Relaxed structures from a DFT study of Ti(NMe2)4 adsorbed on hydroxylated anatase TiO2(001), with 4.7 terminal OH per nm²

They can include metastable forms and reference structures, such as a clean host or a free molecule. Learned potentials proposed many of the starting structures, and made any amorphous part.

A slab (C8H36N4O78Ti37), relaxed in r2SCAN+rVV10 with the first 63 atoms held:
163
Lattice="11.3252 0 0 0 11.3252 0 0 0 36" pbc="T T F"
H 8.209 0.358 5
H 1.219 0.565 5.51
H 5.074 3.08 5.616
O 7.602 0.597 5.709
H 11.316 2.146 5.725
O 0.296 0.587 5.818
O 3.492 0.589 5.821
H 3.692 1.567 5.768
H 7.426 2.144 5.76
O 11.254 3.138 5.788
O 4.137 3.077 5.883
O 7.269 3.125 5.881
O 0.017 5.879 6.621
O 3.733 5.895 6.627
O 7.56 5.909 6.598
O 11.28 9.149 6.622
O 3.805 9.166 6.598
O 7.571 9.197 6.658
Ti 11.31 4.165 7.205
Ti 3.755 10.856 7.22
Ti 7.536 10.867 7.233
Ti 3.772 4.221 7.28
Ti 7.527 4.213 7.252
Ti 11.322 10.812 7.269
Ti -0.001 7.499 7.414
Ti 3.772 7.538 7.405
Ti 7.549 7.511 7.417
O 9.453 11.131 7.65
O 5.666 11.151 7.643
O 1.909 3.917 7.657
O 9.411 4.004 7.693
O 5.644 4.198 7.778
O 5.663 7.532 7.775
O 9.434 7.519 7.785
O 1.884 7.566 7.78
O 1.871 10.9 7.752
O 3.765 3.738 9.233
O 7.541 3.722 9.218
O 11.323 3.737 9.187
O 7.551 11.246 9.197
O 11.315 11.25 9.237
O 3.781 11.277 9.204
O 3.774 7.502 9.328
O 7.546 7.479 9.333
O 11.324 7.494 9.337
Ti 1.874 3.714 9.639
Ti 9.431 3.734 9.633
Ti 5.655 11.305 9.639
Ti 9.438 11.298 9.65
Ti 5.659 3.75 9.663
Ti 1.887 7.501 9.727
Ti 5.658 7.518 9.728
Ti 9.437 7.51 9.728
Ti 1.89 11.271 9.658
O 1.877 1.839 10.058
O 5.665 1.846 10.059
O 9.434 1.844 10.06
O 1.883 5.615 10.093
O 5.657 5.631 10.125
O 9.435 5.617 10.103
O 1.894 9.389 10.119
O 5.66 9.404 10.093
O 9.427 9.398 10.096
O 1.886 11.291 11.648
O 5.644 11.284 11.604
O 9.44 11.296 11.636
O 1.884 3.727 11.676
O 5.67 3.728 11.692
O 9.412 3.73 11.681
O 1.87 7.512 11.672
O 5.658 7.515 11.698
O 9.437 7.509 11.687
Ti 1.873 9.412 12.041
Ti 5.653 9.411 12.027
Ti 9.44 9.415 12.03
Ti 5.654 1.832 12.072
Ti 1.877 1.851 12.109
Ti 9.446 1.863 12.101
Ti 1.869 5.606 12.095
Ti 5.665 5.59 12.124
Ti 9.432 5.599 12.126
O 3.766 9.416 12.435
O 7.544 9.418 12.418
O 11.32 9.427 12.438
O 7.543 1.821 12.507
O 3.778 1.861 12.527
O 11.317 1.869 12.537
O 3.775 5.632 12.535
O 11.316 5.603 12.546
O 7.536 5.633 12.587
O 5.668 1.387 13.971
O 1.914 1.558 14.047
O 1.887 6.019 13.998
O 1.881 9.383 14
O 5.658 9.419 13.978
O 9.428 9.368 13.977
O 9.393 1.613 14.072
O 5.628 5.751 14.133
O 9.447 5.86 14.079
Ti 7.544 9.363 14.334
Ti 3.769 9.39 14.351
Ti 11.315 9.406 14.373
Ti 7.542 1.337 14.45
Ti 0.004 1.414 14.541
Ti 3.79 1.359 14.488
Ti 0.004 6.093 14.526
Ti 3.766 6.071 14.482
Ti 7.555 6.03 14.567
O 3.807 7.745 15.139
O 7.582 11 15.142
O 7.521 7.739 15.151
O 11.303 7.776 15.198
O 3.751 11.007 15.184
O 11.288 11.011 15.198
O 4.041 2.438 15.894
O 7.188 2.448 15.897
O 0.026 2.497 15.852
H 3.812 3.413 15.936
H 0.129 3.975 15.854
O 3.374 4.919 15.889
O 0.232 4.993 15.909
H 7.54 4.017 16.016
O 7.624 5.007 16.011
H 6.229 2.478 16.079
H 2.414 4.897 16.058
H 1.689 9.923 16.815
H 9.939 0.04 17.174
H 11.134 2.512 17.442
H 2.8 0.727 17.48
H 8.228 0.122 17.62
H 9.078 9.887 17.587
H 0.31 9.336 17.766
C 1.293 9.801 17.829
C 9.177 10.949 17.85
H 9.444 4.082 17.855
H 8.846 2.425 17.993
C 9.505 3.164 18.446
H 0.344 4.628 18.384
H 1.965 9.122 18.371
C 2.479 0.474 18.496
N 10.897 2.66 18.459
N 1.215 11.08 18.499
H 1.526 3.384 18.811
C 0.494 3.705 18.95
H 3.272 11.203 18.969
H 2.397 1.41 19.064
N 9.553 11.123 19.245
Ti 11.173 0.72 19.325
H 9.172 3.374 19.465
H 0.316 3.891 20.01
H 8.43 9.527 20.019
H 7.616 11.097 20.062
C 8.59 10.601 20.179
N 0.32 1.009 21.131
H 8.935 10.747 21.203
H 2.203 0.125 21.299
H 9.764 1.942 21.275
C 1.489 0.678 21.908
C 10.642 1.725 21.893
H 1.984 1.581 22.293
H 11.026 2.682 22.273
H 1.224 0.056 22.774
H 10.296 1.139 22.756

A slab (C8H36N4O78Ti37), relaxed in r2SCAN+rVV10 with the first 63 atoms held:
163
Lattice="11.3252 0 0 0 11.3252 0 0 0 36" pbc="T T F"
H 8.209 0.358 5
H 1.219 0.565 5.51
H 5.074 3.08 5.616
O 7.602 0.597 5.709
H 11.316 2.146 5.725
O 0.296 0.587 5.818
O 3.492 0.589 5.821
H 3.692 1.567 5.768
H 7.426 2.144 5.76
O 11.254 3.138 5.788
O 4.137 3.077 5.883
O 7.269 3.125 5.881
O 0.017 5.879 6.621
O 3.733 5.895 6.627
O 7.56 5.909 6.598
O 11.28 9.149 6.622
O 3.805 9.166 6.598
O 7.571 9.197 6.658
Ti 11.31 4.165 7.205
Ti 3.755 10.856 7.22
Ti 7.536 10.867 7.233
Ti 3.772 4.221 7.28
Ti 7.527 4.213 7.252
Ti 11.322 10.812 7.269
Ti -0.001 7.499 7.414
Ti 3.772 7.538 7.405
Ti 7.549 7.511 7.417
O 9.453 11.131 7.65
O 5.666 11.151 7.643
O 1.909 3.917 7.657
O 9.411 4.004 7.693
O 5.644 4.198 7.778
O 5.663 7.532 7.775
O 9.434 7.519 7.785
O 1.884 7.566 7.78
O 1.871 10.9 7.752
O 3.765 3.738 9.233
O 7.541 3.722 9.218
O 11.323 3.737 9.187
O 7.551 11.246 9.197
O 11.315 11.25 9.237
O 3.781 11.277 9.204
O 3.774 7.502 9.328
O 7.546 7.479 9.333
O 11.324 7.494 9.337
Ti 1.874 3.714 9.639
Ti 9.431 3.734 9.633
Ti 5.655 11.305 9.639
Ti 9.438 11.298 9.65
Ti 5.659 3.75 9.663
Ti 1.887 7.501 9.727
Ti 5.658 7.518 9.728
Ti 9.437 7.51 9.728
Ti 1.89 11.271 9.658
O 1.877 1.839 10.058
O 5.665 1.846 10.059
O 9.434 1.844 10.06
O 1.883 5.615 10.093
O 5.657 5.631 10.125
O 9.435 5.617 10.103
O 1.894 9.389 10.119
O 5.66 9.404 10.093
O 9.427 9.398 10.096
O 1.948 11.296 11.641
O 5.659 11.285 11.605
O 9.405 11.303 11.63
O 1.881 3.713 11.673
O 5.66 3.723 11.69
O 9.427 3.716 11.659
O 1.87 7.51 11.704
O 5.668 7.527 11.696
O 9.436 7.519 11.694
Ti 5.676 9.407 12.032
Ti 9.517 9.42 12.044
Ti 1.883 1.835 12.084
Ti 5.67 1.831 12.062
Ti 9.471 1.86 12.075
Ti 1.842 5.607 12.109
Ti 5.664 5.595 12.108
Ti 9.45 5.601 12.086
Ti 1.822 9.413 12.054
O 11.304 5.617 12.434
O 3.773 9.407 12.429
O 7.57 9.429 12.434
O 0.009 9.492 12.401
O 0.003 1.74 12.498
O 3.78 1.847 12.521
O 7.572 1.818 12.506
O 3.771 5.688 12.525
O 7.511 5.661 12.534
O 5.687 1.424 13.952
O 9.392 5.66 14.026
O 5.676 9.438 13.997
O 9.488 9.447 14.019
O 1.864 9.517 14.036
O 1.906 1.714 14.104
O 9.438 1.806 14.129
O 1.895 5.639 14.092
O 5.631 5.702 14.127
H 1.168 3.75 14.282
Ti 3.775 9.422 14.294
Ti 7.582 9.41 14.307
Ti 7.546 1.416 14.441
Ti 3.812 1.422 14.468
O 0.225 3.704 14.498
Ti 3.754 6.038 14.469
Ti 7.519 6.018 14.524
O 0.09 7.552 14.545
Ti 11.321 1.71 14.552
Ti 11.217 5.738 14.551
Ti 0.022 9.325 14.552
O 3.719 7.733 15.035
O 7.562 7.734 15.043
O 3.776 11.07 15.093
O 7.626 11.075 15.111
O 11.302 11.272 15.19
O 7.119 2.547 15.842
O 4.153 2.484 15.882
H 6.153 2.561 16.008
H 4.011 3.475 15.968
O 3.726 5.002 16.04
H 7.537 4.118 16.079
O 7.689 5.099 16.06
O 10.723 5.616 16.312
H 9.861 3.518 16.49
H 9.792 5.468 16.544
H 9.747 7.778 16.529
H 2.923 5.088 16.567
N 0.026 2.026 16.667
H 0.979 3.902 16.7
N 11.316 9.201 16.663
H 9.21 9.457 16.686
H 9.24 1.908 16.8
H 1.92 8.316 16.753
H 2.067 2.505 16.935
C 10.048 2.593 17.033
C 9.961 8.735 17.007
H 3.076 9.902 17.079
C 1.083 2.915 17.156
H 0.588 7.239 17.162
Ti 0.2 11.282 17.192
H 8.507 0.144 17.31
C 0.956 8.261 17.256
H 3.919 11.296 17.745
C 3.115 10.574 17.928
H 10.013 2.804 18.109
H 9.864 8.611 18.092
N 1.849 11.248 18.125
H 0.99 3.057 18.238
H 1.104 8.482 18.321
C 8.766 0.014 18.36
N 10.197 11.206 18.566
H 8.243 10.44 18.711
H 3.37 9.986 18.821
H 8.364 0.871 18.916
H 2.72 1.558 19.13
C 1.945 0.798 19.285
H 1.003 1.309 19.486
C 10.463 10.78 19.928
H 0.186 10.534 20.075
H 2.216 0.219 20.178
H 9.873 9.884 20.167
H 10.178 0.231 20.654

A slab (C8H36N4O78Ti37), relaxed in r2SCAN+rVV10 with the first 63 atoms held:
163
Lattice="11.3252 0 0 0 11.3252 0 0 0 36" pbc="T T F"
H 8.209 0.358 5
H 1.219 0.565 5.51
H 5.074 3.08 5.616
O 7.602 0.597 5.709
H 11.316 2.146 5.725
O 0.296 0.587 5.818
O 3.492 0.589 5.821
H 3.692 1.567 5.768
H 7.426 2.144 5.76
O 11.254 3.138 5.788
O 4.137 3.077 5.883
O 7.269 3.125 5.881
O 0.017 5.879 6.621
O 3.733 5.895 6.627
O 7.56 5.909 6.598
O 11.28 9.149 6.622
O 3.805 9.166 6.598
O 7.571 9.197 6.658
Ti 11.31 4.165 7.205
Ti 3.755 10.856 7.22
Ti 7.536 10.867 7.233
Ti 3.772 4.221 7.28
Ti 7.527 4.213 7.252
Ti 11.322 10.812 7.269
Ti -0.001 7.499 7.414
Ti 3.772 7.538 7.405
Ti 7.549 7.511 7.417
O 9.453 11.131 7.65
O 5.666 11.151 7.643
O 1.909 3.917 7.657
O 9.411 4.004 7.693
O 5.644 4.198 7.778
O 5.663 7.532 7.775
O 9.434 7.519 7.785
O 1.884 7.566 7.78
O 1.871 10.9 7.752
O 3.765 3.738 9.233
O 7.541 3.722 9.218
O 11.323 3.737 9.187
O 7.551 11.246 9.197
O 11.315 11.25 9.237
O 3.781 11.277 9.204
O 3.774 7.502 9.328
O 7.546 7.479 9.333
O 11.324 7.494 9.337
Ti 1.874 3.714 9.639
Ti 9.431 3.734 9.633
Ti 5.655 11.305 9.639
Ti 9.438 11.298 9.65
Ti 5.659 3.75 9.663
Ti 1.887 7.501 9.727
Ti 5.658 7.518 9.728
Ti 9.437 7.51 9.728
Ti 1.89 11.271 9.658
O 1.877 1.839 10.058
O 5.665 1.846 10.059
O 9.434 1.844 10.06
O 1.883 5.615 10.093
O 5.657 5.631 10.125
O 9.435 5.617 10.103
O 1.894 9.389 10.119
O 5.66 9.404 10.093
O 9.427 9.398 10.096
O 1.883 11.292 11.648
O 5.646 11.284 11.602
O 9.438 11.296 11.635
O 1.88 3.726 11.676
O 5.667 3.728 11.692
O 9.414 3.73 11.681
O 1.867 7.512 11.672
O 5.659 7.516 11.698
O 9.443 7.509 11.689
Ti 1.872 9.412 12.042
Ti 5.655 9.41 12.028
Ti 9.444 9.415 12.032
Ti 5.652 1.831 12.069
Ti 1.866 1.851 12.111
Ti 9.446 1.863 12.099
Ti 1.868 5.607 12.094
Ti 5.668 5.59 12.123
Ti 9.435 5.599 12.127
O 3.767 9.419 12.435
O 7.547 9.416 12.418
O 11.322 9.433 12.443
O 7.542 1.827 12.504
O 3.772 1.859 12.523
O 11.311 1.864 12.542
O 3.776 5.634 12.532
O 11.317 5.599 12.549
O 7.539 5.635 12.585
O 5.663 1.375 13.961
O 1.889 6.028 13.995
O 1.883 9.38 14
O 5.66 9.424 13.977
O 9.431 9.382 13.98
O 1.905 1.555 14.051
O 9.39 1.606 14.072
O 5.629 5.751 14.13
O 9.45 5.852 14.083
Ti 7.547 9.368 14.333
Ti 7.535 1.342 14.444
Ti 3.769 9.396 14.351
Ti 11.319 9.405 14.384
Ti 3.784 1.359 14.472
Ti 0.008 6.087 14.531
Ti 3.768 6.078 14.474
Ti 11.313 1.402 14.555
Ti 7.557 6.035 14.565
O 3.816 7.748 15.135
O 7.524 7.744 15.146
O 7.576 11.006 15.141
O 11.302 7.773 15.198
O 3.751 11.014 15.182
O 11.308 10.999 15.236
O 0.018 2.487 15.864
O 4.046 2.46 15.868
O 7.166 2.474 15.865
H 3.819 3.439 15.884
H 0.12 3.977 15.893
O 3.369 4.925 15.883
O 0.256 4.99 15.914
H 6.206 2.506 16.039
H 7.531 4.028 16.008
H 2.405 4.91 16.043
O 7.615 5.019 16.014
H 8.157 0.042 17.324
H 0.756 2.09 17.296
H 2.889 0.874 17.443
H 1.414 11.224 17.448
H 10.215 9.981 17.521
H 9.636 2.892 17.562
H 2.807 3.146 17.914
C 1.992 0.628 18.014
H 9.894 4.572 18.011
N 1.171 1.841 18.226
C 9.429 3.636 18.342
C 8.272 0.328 18.374
H 8.344 3.784 18.378
H 7.894 1.342 18.496
C 2.01 2.984 18.642
C 10.223 10.248 18.584
H 1.395 3.882 18.711
N 9.657 0.244 18.79
H 11.26 10.202 18.931
H 2.286 0.205 18.978
H 7.653 10.974 18.977
H 9.654 9.486 19.134
Ti 10.8 1.55 19.485
H 2.467 2.778 19.611
N 9.948 3.206 19.637
H 10.208 5.117 20.481
C 9.712 4.16 20.692
H 8.638 4.366 20.794
N 0.151 0.977 21.158
H 10.728 10.352 21.293
H 0.984 2.9 21.369
H 10.077 3.778 21.646
C 0.937 1.944 21.898
C 0.03 11.042 21.855
H 1.012 10.573 22.01
H 1.968 1.595 22.051
H 10.901 11.184 22.845
H 0.501 2.138 22.888

A slab (C8H36N4O78Ti37), relaxed in r2SCAN+rVV10 with the first 63 atoms held:
163
Lattice="11.3252 0 0 0 11.3252 0 0 0 36" pbc="T T F"
H 8.209 0.358 5
H 1.219 0.565 5.51
H 5.074 3.08 5.616
O 7.602 0.597 5.709
H 11.316 2.146 5.725
O 0.296 0.587 5.818
O 3.492 0.589 5.821
H 3.692 1.567 5.768
H 7.426 2.144 5.76
O 11.254 3.138 5.788
O 4.137 3.077 5.883
O 7.269 3.125 5.881
O 0.017 5.879 6.621
O 3.733 5.895 6.627
O 7.56 5.909 6.598
O 11.28 9.149 6.622
O 3.805 9.166 6.598
O 7.571 9.197 6.658
Ti 11.31 4.165 7.205
Ti 3.755 10.856 7.22
Ti 7.536 10.867 7.233
Ti 3.772 4.221 7.28
Ti 7.527 4.213 7.252
Ti 11.322 10.812 7.269
Ti -0.001 7.499 7.414
Ti 3.772 7.538 7.405
Ti 7.549 7.511 7.417
O 9.453 11.131 7.65
O 5.666 11.151 7.643
O 1.909 3.917 7.657
O 9.411 4.004 7.693
O 5.644 4.198 7.778
O 5.663 7.532 7.775
O 9.434 7.519 7.785
O 1.884 7.566 7.78
O 1.871 10.9 7.752
O 3.765 3.738 9.233
O 7.541 3.722 9.218
O 11.323 3.737 9.187
O 7.551 11.246 9.197
O 11.315 11.25 9.237
O 3.781 11.277 9.204
O 3.774 7.502 9.328
O 7.546 7.479 9.333
O 11.324 7.494 9.337
Ti 1.874 3.714 9.639
Ti 9.431 3.734 9.633
Ti 5.655 11.305 9.639
Ti 9.438 11.298 9.65
Ti 5.659 3.75 9.663
Ti 1.887 7.501 9.727
Ti 5.658 7.518 9.728
Ti 9.437 7.51 9.728
Ti 1.89 11.271 9.658
O 1.877 1.839 10.058
O 5.665 1.846 10.059
O 9.434 1.844 10.06
O 1.883 5.615 10.093
O 5.657 5.631 10.125
O 9.435 5.617 10.103
O 1.894 9.389 10.119
O 5.66 9.404 10.093
O 9.427 9.398 10.096
O 5.626 11.292 11.645
O 9.431 11.283 11.626
O 1.866 3.726 11.666
O 5.674 3.736 11.67
O 9.427 3.719 11.68
O 1.846 7.5 11.682
O 5.699 7.513 11.686
O 9.43 7.519 11.677
O 1.912 11.285 11.664
Ti 5.58 9.417 12.042
Ti 9.437 9.413 12.029
Ti 9.427 1.849 12.072
Ti 1.906 1.852 12.084
Ti 5.62 1.866 12.077
Ti 1.899 5.616 12.097
Ti 5.64 5.615 12.102
Ti 9.434 5.599 12.093
Ti 1.957 9.405 12.058
O 3.768 1.856 12.445
O 3.771 9.319 12.42
O 0.01 9.406 12.431
O 7.528 9.407 12.421
O 7.546 1.756 12.485
O 11.311 1.759 12.502
O 0.001 5.605 12.518
O 3.782 5.682 12.49
O 7.533 5.61 12.551
O 9.418 1.69 14.048
O 9.442 5.955 13.991
O 1.923 9.348 14.04
O 5.615 9.333 14.032
O 9.427 9.442 13.988
O 1.836 1.855 14.093
O 5.697 1.89 14.069
O 5.637 5.732 14.142
O 1.894 5.819 14.074
Ti 0.013 9.411 14.307
Ti 7.533 9.387 14.286
Ti 7.556 1.431 14.44
H 2.563 3.744 14.436
Ti 0.015 1.443 14.461
Ti 3.824 1.714 14.545
Ti 7.583 6.043 14.492
Ti 11.31 6.081 14.467
O 3.522 3.791 14.555
Ti 3.797 5.762 14.558
Ti 3.78 9.442 14.571
O 3.764 11.256 14.56
O 7.472 11.087 15.024
O 7.529 7.753 15.09
O 11.311 7.781 15.104
O 0.026 11.093 15.062
O 3.73 7.542 15.219
O 7.787 5.007 15.908
O 11.226 5.046 15.892
O 7.695 2.42 16.044
O 11.091 2.492 15.993
H 7.804 4.016 15.993
H 11.204 4.048 15.971
H 10.191 2.403 16.34
H 5.254 3.884 16.309
O 3.919 1.821 16.387
H 6.996 2.209 16.677
N 3.858 5.449 16.697
N 3.89 9.614 16.677
H 3.877 2.681 16.808
H 2.494 3.798 16.77
H 1.778 9.749 16.793
H 5.973 9.95 16.761
H 2.614 11.31 16.759
H 4.99 0.083 16.889
C 5.054 4.673 17.042
H 1.761 5.354 16.983
H 1.028 7.335 16.966
H 5.938 5.301 17.064
C 2.662 10.288 17.135
C 2.657 4.787 17.212
Ti 3.92 7.528 17.217
H 7.037 8.387 17.239
C 5.054 10.358 17.172
H 4.934 4.208 18.029
C 1.109 7.515 18.037
H 7.507 6.93 18.089
C 6.871 7.823 18.148
H 2.635 10.322 18.23
H 2.724 4.67 18.302
N 5.479 7.451 18.302
H 0.544 8.433 18.253
H 5.109 10.29 18.266
N 2.488 7.65 18.455
H 0.613 6.684 18.554
H 7.204 8.422 19.006
H 6.056 5.775 19.441
C 5.338 6.602 19.479
H 4.337 6.174 19.556
C 2.573 8.065 19.84
H 1.923 8.933 20.013
H 3.588 8.349 20.111
H 5.537 7.173 20.396
H 2.237 7.269 20.52

A slab (C8H36N4O78Ti37), relaxed in r2SCAN+rVV10 with the first 63 atoms held:
163
Lattice="11.3252 0 0 0 11.3252 0 0 0 36" pbc="T T F"
H 8.209 0.358 5
H 1.219 0.565 5.51
H 5.074 3.08 5.616
O 7.602 0.597 5.709
H 11.316 2.146 5.725
O 0.296 0.587 5.818
O 3.492 0.589 5.821
H 3.692 1.567 5.768
H 7.426 2.144 5.76
O 11.254 3.138 5.788
O 4.137 3.077 5.883
O 7.269 3.125 5.881
O 0.017 5.879 6.621
O 3.733 5.895 6.627
O 7.56 5.909 6.598
O 11.28 9.149 6.622
O 3.805 9.166 6.598
O 7.571 9.197 6.658
Ti 11.31 4.165 7.205
Ti 3.755 10.856 7.22
Ti 7.536 10.867 7.233
Ti 3.772 4.221 7.28
Ti 7.527 4.213 7.252
Ti 11.322 10.812 7.269
Ti -0.001 7.499 7.414
Ti 3.772 7.538 7.405
Ti 7.549 7.511 7.417
O 9.453 11.131 7.65
O 5.666 11.151 7.643
O 1.909 3.917 7.657
O 9.411 4.004 7.693
O 5.644 4.198 7.778
O 5.663 7.532 7.775
O 9.434 7.519 7.785
O 1.884 7.566 7.78
O 1.871 10.9 7.752
O 3.765 3.738 9.233
O 7.541 3.722 9.218
O 11.323 3.737 9.187
O 7.551 11.246 9.197
O 11.315 11.25 9.237
O 3.781 11.277 9.204
O 3.774 7.502 9.328
O 7.546 7.479 9.333
O 11.324 7.494 9.337
Ti 1.874 3.714 9.639
Ti 9.431 3.734 9.633
Ti 5.655 11.305 9.639
Ti 9.438 11.298 9.65
Ti 5.659 3.75 9.663
Ti 1.887 7.501 9.727
Ti 5.658 7.518 9.728
Ti 9.437 7.51 9.728
Ti 1.89 11.271 9.658
O 1.877 1.839 10.058
O 5.665 1.846 10.059
O 9.434 1.844 10.06
O 1.883 5.615 10.093
O 5.657 5.631 10.125
O 9.435 5.617 10.103
O 1.894 9.389 10.119
O 5.66 9.404 10.093
O 9.427 9.398 10.096
O 5.652 11.288 11.607
O 9.44 11.294 11.636
O 1.872 3.721 11.672
O 5.668 3.722 11.691
O 9.431 3.724 11.679
O 1.888 7.512 11.672
O 5.654 7.517 11.701
O 9.436 7.508 11.688
O 1.879 11.293 11.657
Ti 1.883 9.412 12.04
Ti 5.659 9.41 12.031
Ti 9.432 9.413 12.029
Ti 5.652 1.83 12.082
Ti 1.885 1.861 12.104
Ti 9.429 1.863 12.095
Ti 1.882 5.612 12.097
Ti 5.671 5.587 12.124
Ti 9.433 5.599 12.124
O 3.768 9.421 12.435
O 7.546 9.402 12.422
O 11.323 9.384 12.435
O 3.761 1.838 12.531
O 7.551 1.815 12.506
O 11.315 1.812 12.547
O -0.001 5.595 12.54
O 3.778 5.61 12.528
O 7.543 5.624 12.57
O 5.666 1.462 13.982
O 1.896 6.033 13.995
O 1.879 9.409 14.003
O 9.433 9.436 13.972
O 5.662 9.486 13.976
O 1.881 1.712 14.09
O 9.413 1.697 14.089
O 5.637 5.757 14.115
O 9.452 5.855 14.068
Ti 3.774 9.433 14.349
Ti 7.545 9.404 14.346
Ti 11.316 9.4 14.351
Ti 0.003 1.436 14.511
Ti 3.786 1.423 14.517
Ti 7.54 1.395 14.476
Ti 0.008 6.083 14.506
Ti 3.779 6.087 14.478
Ti 7.557 6.05 14.56
O 3.849 7.77 15.086
O 7.519 7.77 15.118
O 11.286 7.783 15.143
O 7.573 11.062 15.129
O 11.307 11.096 15.1
O 3.734 11.064 15.16
O 4.053 2.494 15.909
O 7.209 2.507 15.909
O 0.24 5.024 15.907
O 3.42 4.983 15.917
O 11.283 2.487 16.031
H 3.844 3.471 15.982
H 0.089 4.043 16.029
O 7.622 5.057 16.006
H 7.557 4.066 16.06
H 6.274 2.504 16.183
H 2.485 4.995 16.188
H 9.257 9.634 16.601
H 10.852 2.117 16.813
H 1.938 7.808 16.784
H 9.426 0.703 17.108
H 1.547 0.071 17.24
H 2.649 9.288 17.457
C 2.242 8.305 17.714
C 9.282 9.459 17.689
H 9.682 8.457 17.849
H 3.127 0.457 17.939
H 1.86 1.688 17.886
H 8.237 9.474 18.036
C 2.045 0.616 18.051
H 0.194 6.615 18.068
H 3.064 7.71 18.143
C 9.546 0.458 18.178
N 10.084 10.458 18.356
H 8.542 0.562 18.619
N 1.131 8.427 18.624
H 10.192 1.201 18.658
C 0.576 7.132 18.961
N 1.556 0.181 19.342
Ti 0.352 10.027 19.344
H 1.336 6.477 19.417
H 11.079 7.235 19.673
H 3.231 0.836 20.449
C 2.134 0.927 20.433
H 1.903 2 20.352
N 11.113 9.684 21.13
H 9.097 10.216 21.078
H 1.746 0.568 21.387
H 1.754 9.022 21.464
C 9.824 9.786 21.767
C 0.798 9.106 21.991
H 9.453 8.8 22.088
H 0.516 8.098 22.33
H 9.867 10.42 22.664
H 0.965 9.721 22.888

A slab (C8H36N4O78Ti37), relaxed in r2SCAN+rVV10 with the first 63 atoms held:
163
Lattice="11.3252 0 0 0 11.3252 0 0 0 36" pbc="T T F"
H 8.209 0.358 5
H 1.219 0.565 5.51
H 5.074 3.08 5.616
O 7.602 0.597 5.709
H 11.316 2.146 5.725
O 0.296 0.587 5.818
O 3.492 0.589 5.821
H 3.692 1.567 5.768
H 7.426 2.144 5.76
O 11.254 3.138 5.788
O 4.137 3.077 5.883
O 7.269 3.125 5.881
O 0.017 5.879 6.621
O 3.733 5.895 6.627
O 7.56 5.909 6.598
O 11.28 9.149 6.622
O 3.805 9.166 6.598
O 7.571 9.197 6.658
Ti 11.31 4.165 7.205
Ti 3.755 10.856 7.22
Ti 7.536 10.867 7.233
Ti 3.772 4.221 7.28
Ti 7.527 4.213 7.252
Ti 11.322 10.812 7.269
Ti -0.001 7.499 7.414
Ti 3.772 7.538 7.405
Ti 7.549 7.511 7.417
O 9.453 11.131 7.65
O 5.666 11.151 7.643
O 1.909 3.917 7.657
O 9.411 4.004 7.693
O 5.644 4.198 7.778
O 5.663 7.532 7.775
O 9.434 7.519 7.785
O 1.884 7.566 7.78
O 1.871 10.9 7.752
O 3.765 3.738 9.233
O 7.541 3.722 9.218
O 11.323 3.737 9.187
O 7.551 11.246 9.197
O 11.315 11.25 9.237
O 3.781 11.277 9.204
O 3.774 7.502 9.328
O 7.546 7.479 9.333
O 11.324 7.494 9.337
Ti 1.874 3.714 9.639
Ti 9.431 3.734 9.633
Ti 5.655 11.305 9.639
Ti 9.438 11.298 9.65
Ti 5.659 3.75 9.663
Ti 1.887 7.501 9.727
Ti 5.658 7.518 9.728
Ti 9.437 7.51 9.728
Ti 1.89 11.271 9.658
O 1.877 1.839 10.058
O 5.665 1.846 10.059
O 9.434 1.844 10.06
O 1.883 5.615 10.093
O 5.657 5.631 10.125
O 9.435 5.617 10.103
O 1.894 9.389 10.119
O 5.66 9.404 10.093
O 9.427 9.398 10.096
O 1.911 11.296 11.643
O 5.652 11.28 11.591
O 9.412 11.3 11.629
O 1.883 3.727 11.671
O 5.664 3.734 11.694
O 9.42 3.733 11.68
O 1.876 7.508 11.695
O 5.652 7.519 11.695
O 9.445 7.515 11.692
Ti 1.887 9.41 12.04
Ti 5.656 9.409 12.03
Ti 9.433 9.417 12.028
Ti 1.881 1.847 12.106
Ti 5.658 1.829 12.058
Ti 9.437 1.859 12.097
Ti 1.884 5.592 12.115
Ti 5.651 5.595 12.131
Ti 9.436 5.596 12.123
O 3.775 9.442 12.442
O 7.542 9.434 12.431
O 11.322 9.502 12.416
O 3.784 1.877 12.517
O 7.536 1.853 12.5
O 11.316 1.868 12.526
O 11.321 5.626 12.548
O 3.771 5.639 12.562
O 7.539 5.652 12.576
O 5.67 1.273 13.922
O 1.922 1.548 14.038
O 9.378 1.572 14.049
O 1.884 9.394 13.989
O 5.66 9.365 13.993
O 9.433 9.379 13.974
O 1.875 5.807 14.077
O 5.644 5.773 14.129
O 9.448 5.8 14.084
Ti 7.547 9.368 14.349
Ti 11.321 9.466 14.333
Ti 7.524 1.322 14.436
Ti 3.772 9.393 14.361
Ti 3.796 1.354 14.456
Ti 11.319 1.461 14.516
Ti 7.55 6.033 14.549
Ti 0.001 6.054 14.53
Ti 3.763 6.043 14.556
O 0 7.741 15.029
O 3.741 7.731 15.149
O 7.571 7.725 15.159
O 3.755 11.003 15.183
O 7.578 10.989 15.163
O 11.307 11.034 15.199
O 11.31 2.682 15.682
O 4.164 2.522 15.758
O 7.099 2.502 15.796
H 6.127 2.527 15.937
H 3.927 3.496 15.866
H 0 4.043 15.946
H 7.476 4.02 15.964
O 3.612 4.998 16.035
O 7.644 5.005 16.021
O 0.014 5.093 16.134
H 2.892 5.062 16.759
H 1.395 9.042 16.995
H 10.376 9.013 17.01
H 9.174 4.967 17.229
H 1.377 2.987 17.317
H 9.515 7.551 17.45
H 10.245 2.87 17.552
H 3.054 3.002 17.849
H 2.33 7.811 17.841
C 10.315 8.225 17.768
N 0.253 7.526 17.889
C 1.408 8.393 17.88
H 8.561 2.894 18.092
C 2.046 3.352 18.097
N 2.016 4.813 18.183
N 9.545 4.772 18.169
Ti 0.232 5.684 18.177
C 9.561 3.296 18.285
H 10.018 8.704 18.712
H 4.007 5.051 18.821
H 1.436 9.043 18.766
H 7.565 4.962 18.879
H 8.555 6.422 19.048
H 1.777 2.882 19.055
C 8.565 5.336 19.114
C 2.989 5.272 19.168
H 9.865 3.018 19.293
H 2.913 6.349 19.324
H 2.846 4.78 20.139
H 8.835 5.05 20.129
N 0.116 5.791 20.115
H 0.398 3.715 20.338
H 11.216 7.861 20.355
C 0.169 4.6 20.934
C 11.192 6.946 20.944
H 10.213 6.886 21.449
H 10.544 4.414 21.46
H 0.943 4.684 21.711
H 0.624 7.03 21.738
